Relaxed surfaces of Ti7N10Ge2 (P-3m1)

Miller indices refer to the conventional cell with roughly a = 3.0 Å, c = 24.6 Å. A slab's termination, or an adsorbate's site, needn't be the most stable one. Unless it was free, the lattice is the bulk crystal's, which may come from another functional.

A (0001) slab (2 Ge, 10 N and 7 Ti atoms), relaxed in r2SCAN:
19
Lattice="3.0154 0 0 -1.5077 2.6114 0 0 0 36.378" pbc="T T F"
N 1.508 0.87 7.349
Ge 0 1.741 7.944
N 0 1.741 9.8
Ti 0 0 10.88
N 1.508 0.87 12.111
Ti 0 1.741 13.326
N 0 0 14.55
Ti 1.508 0.87 15.759
N 0 1.741 16.973
Ti 0 0 18.189
N 1.508 0.87 19.405
Ti 0 1.741 20.619
N 0 0 21.828
Ti 1.508 0.87 23.052
N 0 1.741 24.267
Ti 0 0 25.498
N 1.508 0.87 26.577
Ge 1.508 0.87 28.434
N 0 1.741 29.029
